Relaxed structures: I41/a SrZnF4(101) on I-42d CuGaSe2(101)

1 cell of SrZnF4(101) on 1 of CuGaSe2(101), with [010] along [010]; the film is strained by +3.1% and −3.0% in the plane and −0.2% along its normal. The learned potential PET-MAD placed the film on the substrate, for up to three pairs of terminations. DFT then relaxed up to 6 Å on each side of the interface, with the rest of the substrate held and the rest of the film rigid, and the same atoms of each slab alone.

The strained slab of I41/a SrZnF4(101) alone (32 F, 8 Sr and 8 Zn atoms), relaxed in r2SCAN+rVV10:
48
Lattice="5.5943 0 0 2.7971 6.1885 0 0 0 32" pbc="T T F"
F 3.179 2.412 6.582
F 3.629 5.75 7.33
Zn 2.176 1.041 7.371
F 6.178 5.719 7.558
Sr 4.751 3.721 7.954
F 6.266 1.916 8.254
F 3.333 1.948 9.198
Sr 4.953 0.021 9.287
F 6.673 4.057 9.743
F 3.917 4.672 10.071
Zn 2.019 2.59 10.5
F 0.74 1.216 10.953
F 3.486 0.153 11.307
Zn 4.847 5.137 11.716
F 2.979 2.855 12.138
F 5.791 3.65 12.517
Sr 4.844 1.431 12.931
F 3.442 5.569 12.967
F 6.238 5.99 14.125
Sr 2.039 3.939 14.161
F 1.091 1.721 14.576
F 3.903 2.515 14.954
Zn 2.061 0.264 15.385
F 3.445 5.207 15.794
F 6.236 4.114 16.2
Zn 4.822 2.869 16.609
F 2.979 0.617 17.041
F 5.791 1.412 17.42
Sr 7.641 5.381 17.834
F 3.442 3.331 17.87
F 6.238 3.752 19.028
Sr 2.039 1.701 19.064
F 3.889 5.671 19.479
F 3.903 0.277 19.857
Zn 4.858 4.214 20.288
F 3.423 2.987 20.674
F 6.173 1.908 21.05
Zn 4.886 0.536 21.494
F 5.796 4.651 21.93
F 3.045 5.264 22.243
Sr 1.961 3.112 22.713
F 3.588 1.192 22.803
F 0.649 1.214 23.749
Sr 4.967 5.599 24.053
F 3.539 3.604 24.436
Zn 4.734 2.08 24.636
F 6.087 3.57 24.68
F 3.737 0.707 25.432

The interface (10 Cu, 32 F, 10 Ga, 20 Se, 8 Sr and 8 Zn atoms), relaxed in r2SCAN+rVV10:
88
Lattice="5.5943 0 0 2.7971 6.1885 0 0 0 57.6" pbc="T T F"
Se 4.212 5.305 6.893
Se 6.908 2.914 7.904
Ga 2.404 0.838 8.081
Ga 2.785 4.657 8.678
Se 4.281 0.423 9.457
Cu 5.707 2.336 9.897
Se 4.198 4.105 10.594
Cu 5.562 5.978 11.21
Se 1.393 1.666 11.828
Ga 2.797 3.527 12.469
Se 6.971 5.39 13.093
Ga 5.594 1.065 13.717
Se 4.196 2.938 14.36
Cu 5.594 4.791 14.964
Se 1.42 0.466 15.588
Cu 2.797 2.329 16.212
Se 6.993 4.183 16.816
Ga 2.797 6.055 17.459
Se 4.174 1.73 18.083
Ga 5.594 3.593 18.707
Se 4.196 5.466 19.35
Cu 2.797 1.131 19.955
Se 1.42 2.994 20.578
Cu 2.797 4.858 21.202
Se 4.196 0.523 21.807
Ga 5.594 2.396 22.45
Se 4.174 4.259 23.074
Ga 5.594 6.122 23.697
Se 1.399 1.806 24.34
Cu 2.797 3.66 24.945
Se 7.014 5.523 25.569
Cu 5.564 1.213 26.166
Se 4.202 3.08 26.792
Ga 5.61 4.935 27.462
Se 1.391 0.618 28.004
Ga 2.811 2.454 28.669
Se 7.029 4.357 29.383
Cu 5.529 0.105 29.743
Se 4.125 1.828 30.526
Cu 5.523 3.681 30.954
F 1.094 0.126 31.633
Zn 2.62 1.099 32.267
F 5.015 4.088 32.808
F 1.886 2.759 32.96
Sr 2.795 4.954 33.361
F 4.109 0.744 33.5
F 1.496 0.433 34.396
Sr 5.624 2.503 34.566
F 6.654 4.659 35.114
F 3.776 3.903 35.347
Zn 2.857 0.002 35.724
F 4.274 1.224 36.212
F 1.545 2.21 36.532
Zn 2.917 3.48 37.014
F 4.804 5.765 37.409
F 7.586 4.969 37.787
Sr 5.736 1 38.202
F 4.341 3.05 38.238
F 1.545 2.63 39.396
Sr 5.744 4.68 39.432
F 3.894 0.711 39.847
F 3.88 6.104 40.225
Zn 2.925 2.167 40.656
F 4.338 3.412 41.065
F 7.141 4.506 41.471
Zn 2.961 5.75 41.88
F 2.006 1.815 42.312
F 4.789 1.019 42.691
Sr 5.736 3.238 43.105
F 4.341 5.288 43.141
Sr 2.946 0.73 44.335
F 7.139 4.868 44.299
F 3.894 2.949 44.75
F 1.083 2.154 45.128
Zn 2.925 4.405 45.559
F 4.359 5.633 45.944
F 4.407 0.523 46.321
Zn 5.694 1.895 46.765
F 1.987 3.969 47.201
F 4.738 3.355 47.514
Sr 5.822 5.507 47.984
F 1.397 1.239 48.074
F 4.337 1.218 49.02
Sr 2.816 3.021 49.324
F 4.244 5.016 49.706
Zn 0.251 0.351 49.906
F 7.29 5.05 49.951
F 1.249 1.724 50.703
